Relaxed structures: I41/a ZrGeO4(001) on P3121 GeO2(10-11)

3 cells of ZrGeO4(001) on 2 of GeO2(10-11), with [100] along [1-210]; the film is strained by +1.2% and −3.0% in the plane and +1.0% along its normal. The learned potential PET-MAD placed the film on the substrate, for up to three pairs of terminations. DFT then relaxed up to 6 Å on each side of the interface, with the rest of the substrate held and the rest of the film rigid, and the same atoms of each slab alone.

The interface (57 Ge, 156 O and 21 Zr atoms), relaxed in r2SCAN+rVV10:
234
Lattice="4.9275 0 0 0 14.1621 0 0 0 51.2" pbc="T T F"
O 1.524 1.927 6.706
O 3.988 9.008 6.706
O 4.482 4.033 7.415
O 2.019 11.114 7.415
Ge 0.605 2.662 7.856
Ge 3.069 9.743 7.856
O 2.32 5.785 8.001
O 4.783 12.866 8.001
Ge 3.925 5.257 8.453
Ge 1.462 12.338 8.453
O 4.749 6.808 8.551
O 2.285 13.889 8.551
Ge 1.492 7.062 8.804
Ge 3.956 14.143 8.804
O 4.391 1.62 8.861
O 1.927 8.701 8.861
O 1.402 3.348 9.342
O 3.866 10.428 9.342
O 3.895 4.797 10.163
O 1.431 11.878 10.163
O 1.803 6.716 10.758
O 4.267 13.797 10.758
Ge 1.156 2.746 10.935
Ge 3.62 9.827 10.935
O 2.004 1.218 11.234
O 4.468 8.299 11.234
Ge 2.807 5.279 11.397
Ge 0.343 12.361 11.397
O 4.503 2.464 11.621
O 2.039 9.545 11.621
Ge 3.618 1 11.823
Ge 1.154 8.081 11.823
O 1.726 4.053 11.967
O 4.19 11.134 11.967
O 3.76 5.784 12.754
O 1.296 12.865 12.754
O 3.76 0.464 13.465
O 1.296 7.545 13.465
O 1.726 2.195 14.252
O 4.19 9.276 14.252
Ge 3.564 5.299 14.427
Ge 1.1 12.38 14.427
O 4.369 3.769 14.716
O 1.905 10.85 14.716
Ge 2.727 0.869 14.812
Ge 0.264 7.95 14.812
O 1.905 5.05 14.908
O 4.369 12.131 14.908
Ge 1.1 3.521 15.197
Ge 3.564 10.602 15.197
O 4.19 6.625 15.372
O 1.726 13.706 15.372
O 3.76 1.275 16.159
O 1.296 8.356 16.159
O 1.296 3.035 16.87
O 3.76 10.116 16.87
O 4.19 4.766 17.657
O 1.726 11.847 17.657
Ge 3.564 0.789 17.832
Ge 1.1 7.871 17.832
O 1.905 6.341 18.122
O 4.369 13.422 18.122
Ge 0.264 3.441 18.217
Ge 2.727 10.522 18.217
O 1.905 0.541 18.313
O 4.369 7.622 18.313
Ge 3.564 6.092 18.603
Ge 1.1 13.173 18.603
O 4.19 2.115 18.777
O 1.726 9.196 18.777
O 1.296 3.846 19.564
O 3.76 10.927 19.564
O 3.76 5.607 20.276
O 1.296 12.688 20.276
O 1.678 7.208 20.948
O 4.113 0.183 20.956
Ge 1.133 3.278 21.209
Ge 3.568 10.383 21.206
O 4.369 8.84 21.348
O 1.946 1.746 21.372
O 1.907 10.106 21.647
Ge 0.21 13.078 21.569
Ge 2.716 5.969 21.654
O 4.427 2.998 21.755
Ge 1.09 8.573 21.835
Ge 3.558 1.492 21.962
O 1.843 4.546 22.163
O 4.192 11.716 22.154
O 1.109 13.663 22.936
O 3.289 6.623 23.175
O 1.164 8.086 23.515
O 3.745 0.884 23.611
O 4.769 4.82 24.081
O 3.996 9.831 24.062
O 1.744 2.546 24.164
O 1.78 11.515 24.324
Ge 0.936 13.046 24.561
Ge 3.56 5.874 24.784
Ge 0.247 8.754 24.794
Ge 3.34 11.162 24.937
Ge 2.927 1.527 25.01
Ge 0.811 3.734 25.025
O 4.196 12.688 25.022
O 1.637 0.197 25.532
O 2.086 5.017 25.48
O 4.167 2.824 25.623
O 4.205 7.479 25.568
O 1.237 9.493 26.003
O 3.557 0.884 26.682
O 4.101 5.409 26.665
O 3.594 10.591 26.66
O 1.312 3.059 26.767
O 1.206 12.274 26.812
O 1.72 7.13 27.01
Ge 4.741 2.138 27.33
Ge 0.056 6.733 27.448
Ge 4.845 11.453 27.648
Zr 2.408 4.608 27.683
Zr 2.297 8.996 27.662
Zr 2.206 13.826 27.675
O 0.686 0.882 28.315
O 4.093 8.013 28.291
O 3.901 3.261 28.403
O 3.898 12.719 28.418
O 0.753 5.509 28.616
O 0.757 10.214 28.553
O 3.133 0.751 29.396
O 1.516 3.338 29.409
O 3.239 5.554 29.406
O 3.22 10.225 29.366
O 1.427 12.738 29.433
O 1.554 8.06 29.484
Zr 4.835 4.382 30.248
Zr 4.753 13.868 30.242
Ge 2.331 2.054 30.265
Ge 2.339 6.739 30.341
Zr 4.818 9.114 30.266
Ge 2.331 11.462 30.272
O 1.01 1.217 31.104
O 3.647 2.848 31.13
O 3.673 7.576 31.134
O 3.641 12.302 31.115
O 1.047 5.921 31.195
O 1.044 10.642 31.159
O 3.645 0.489 32.059
O 1.021 3.58 32.059
O 3.645 5.21 32.059
O 1.021 8.301 32.059
O 3.645 9.931 32.059
O 1.021 13.021 32.059
Zr 4.798 2.033 32.946
Ge 2.333 4.394 32.918
Zr 4.798 6.754 32.946
Ge 2.333 9.115 32.918
Zr 4.798 11.475 32.946
Ge 2.333 13.836 32.918
O 1.482 0.929 33.813
O 3.182 3.135 33.812
O 1.482 5.65 33.813
O 3.182 7.856 33.812
O 1.482 10.371 33.813
O 3.182 12.576 33.812
O 3.946 0.931 34.722
O 0.717 3.134 34.722
O 3.946 5.651 34.722
O 0.717 7.855 34.722
O 3.946 10.372 34.722
O 0.717 12.576 34.722
Zr 2.333 2.035 35.588
Ge 4.797 4.394 35.616
Zr 2.333 6.756 35.588
Ge 4.797 9.115 35.616
Zr 2.333 11.477 35.588
Ge 4.797 13.836 35.616
O 1.183 0.487 36.474
O 3.486 3.581 36.474
O 1.183 5.208 36.474
O 3.486 8.301 36.474
O 1.183 9.928 36.474
O 3.486 13.022 36.474
O 3.485 1.22 37.388
O 1.181 2.849 37.388
O 3.485 5.94 37.388
O 1.181 7.57 37.388
O 3.485 10.661 37.388
O 1.181 12.291 37.388
Ge 4.797 2.034 38.247
Ge 4.797 6.755 38.247
Ge 4.797 11.475 38.247
Zr 2.334 4.394 38.275
Zr 2.334 9.114 38.275
Zr 2.334 13.835 38.275
O 0.719 0.775 39.141
O 3.945 3.29 39.143
O 0.719 5.495 39.141
O 3.945 8.01 39.143
O 0.719 10.216 39.141
O 3.945 12.731 39.143
O 3.179 0.766 40.071
O 1.486 3.301 40.071
O 3.179 5.487 40.071
O 1.486 8.022 40.071
O 3.179 10.208 40.071
O 1.486 12.742 40.071
Zr 4.794 4.394 40.914
Zr 4.794 9.114 40.914
Zr 4.794 13.835 40.914
Ge 2.332 2.034 40.963
Ge 2.332 6.755 40.963
Ge 2.332 11.475 40.963
O 0.999 1.202 41.764
O 3.668 2.863 41.766
O 0.999 5.923 41.764
O 3.668 7.584 41.766
O 0.999 10.643 41.764
O 3.668 12.304 41.766
O 3.575 0.546 42.796
O 1.093 3.52 42.797
O 3.575 5.266 42.796
O 1.093 8.24 42.797
O 3.575 9.987 42.796
O 1.093 12.961 42.797
Zr 4.797 2.032 43.529
Zr 4.797 6.753 43.529
Zr 4.797 11.473 43.529
Ge 2.334 4.393 43.743
Ge 2.334 9.113 43.743
Ge 2.334 13.834 43.743
O 1.269 0.872 44.496
O 3.4 3.195 44.498
O 1.269 5.593 44.496
O 3.4 7.915 44.498
O 1.269 10.313 44.496
O 3.4 12.636 44.498

The strained slab of I41/a ZrGeO4(001) alone (21 Ge, 84 O and 21 Zr atoms), relaxed in r2SCAN+rVV10:
126
Lattice="4.9275 0 0 0 14.1621 0 0 0 32" pbc="T T F"
O 3.55 1.026 7.106
O 1.121 3.046 7.107
O 3.55 5.746 7.107
O 1.121 7.766 7.107
O 3.55 10.467 7.106
O 1.121 12.487 7.106
Ge 4.799 2.036 7.845
Ge 4.799 6.756 7.845
Ge 4.799 11.477 7.845
Zr 2.336 4.396 8.079
Zr 2.336 9.117 8.079
Zr 2.336 13.838 8.079
O 0.757 0.823 8.807
O 3.914 3.249 8.807
O 0.757 5.543 8.807
O 3.914 7.97 8.807
O 0.757 10.264 8.807
O 3.914 12.69 8.808
O 3.183 0.756 9.828
O 1.488 3.316 9.828
O 3.183 5.477 9.828
O 1.488 8.036 9.828
O 3.184 10.198 9.828
O 1.488 12.757 9.828
Zr 4.799 4.396 10.639
Zr 4.799 9.117 10.639
Zr 4.799 13.837 10.639
Ge 2.336 2.036 10.689
Ge 2.336 6.756 10.689
Ge 2.336 11.477 10.689
O 1.018 1.212 11.528
O 3.653 2.86 11.528
O 1.018 5.932 11.528
O 3.653 7.581 11.527
O 1.018 10.653 11.527
O 3.653 12.302 11.527
O 3.647 0.49 12.454
O 1.023 3.581 12.454
O 3.647 5.211 12.454
O 1.023 8.302 12.454
O 3.647 9.932 12.454
O 1.023 13.023 12.454
Zr 4.799 2.034 13.341
Ge 2.335 4.396 13.312
Zr 4.799 6.755 13.341
Ge 2.335 9.116 13.312
Zr 4.799 11.476 13.341
Ge 2.335 13.837 13.312
O 1.483 0.931 14.208
O 3.184 3.136 14.207
O 1.483 5.652 14.208
O 3.184 7.857 14.207
O 1.483 10.372 14.208
O 3.184 12.578 14.207
O 3.948 0.932 15.116
O 0.719 3.136 15.117
O 3.948 5.653 15.116
O 0.719 7.856 15.117
O 3.948 10.373 15.116
O 0.719 12.577 15.117
Zr 2.334 2.037 15.983
Ge 4.799 4.396 16.011
Zr 2.334 6.757 15.983
Ge 4.799 9.117 16.011
Zr 2.334 11.478 15.983
Ge 4.799 13.837 16.011
O 1.185 0.489 16.868
O 3.488 3.582 16.869
O 1.185 5.209 16.868
O 3.488 8.303 16.869
O 1.185 9.93 16.868
O 3.488 13.023 16.869
O 3.487 1.221 17.783
O 1.183 2.851 17.783
O 3.487 5.942 17.783
O 1.183 7.572 17.783
O 3.487 10.663 17.783
O 1.183 12.292 17.783
Ge 4.799 2.035 18.642
Ge 4.799 6.756 18.642
Ge 4.799 11.477 18.642
Zr 2.336 4.395 18.67
Zr 2.336 9.116 18.67
Zr 2.336 13.836 18.67
O 0.721 0.776 19.536
O 3.947 3.291 19.537
O 0.721 5.497 19.536
O 3.947 8.012 19.537
O 0.721 10.217 19.536
O 3.947 12.733 19.537
O 3.18 0.768 20.466
O 1.488 3.302 20.465
O 3.18 5.489 20.466
O 1.488 8.023 20.465
O 3.18 10.209 20.466
O 1.488 12.744 20.465
Zr 4.796 4.395 21.309
Zr 4.796 9.116 21.309
Zr 4.796 13.836 21.309
Ge 2.334 2.035 21.358
Ge 2.334 6.756 21.358
Ge 2.334 11.477 21.358
O 1.001 1.203 22.159
O 3.67 2.864 22.16
O 1.001 5.924 22.159
O 3.67 7.585 22.16
O 1.001 10.645 22.159
O 3.67 12.306 22.16
O 3.577 0.547 23.191
O 1.095 3.521 23.192
O 3.577 5.268 23.191
O 1.095 8.242 23.192
O 3.577 9.989 23.191
O 1.095 12.962 23.192
Zr 4.799 2.033 23.924
Zr 4.799 6.754 23.924
Zr 4.799 11.475 23.924
Ge 2.336 4.394 24.137
Ge 2.336 9.115 24.137
Ge 2.336 13.835 24.137
O 1.27 0.874 24.89
O 3.402 3.196 24.892
O 1.27 5.594 24.89
O 3.402 7.917 24.892
O 1.27 10.315 24.89
O 3.402 12.637 24.892
